Relaxed surfaces of Hf3Te (P4/nmm)

Miller indices refer to the conventional cell with roughly a = 3.6 Å, c = 14.3 Å. A slab's termination, or an adsorbate's site, needn't be the most stable one. Unless it was free, the lattice is the bulk crystal's, which may come from another functional.

A (001) slab (6 Hf and 2 Te atoms), relaxed in r2SCAN:
8
Lattice="3.7261 0 0 0 3.7261 0 0 0 25.8593" pbc="T T F"
Te 2.795 2.795 7.498
Hf 0.932 0.932 8.823
Hf 2.795 2.795 10.58
Hf 0.932 0.932 12.182
Hf 2.795 2.795 13.677
Hf 0.932 0.932 15.279
Hf 2.795 2.795 17.036
Te 0.932 0.932 18.361
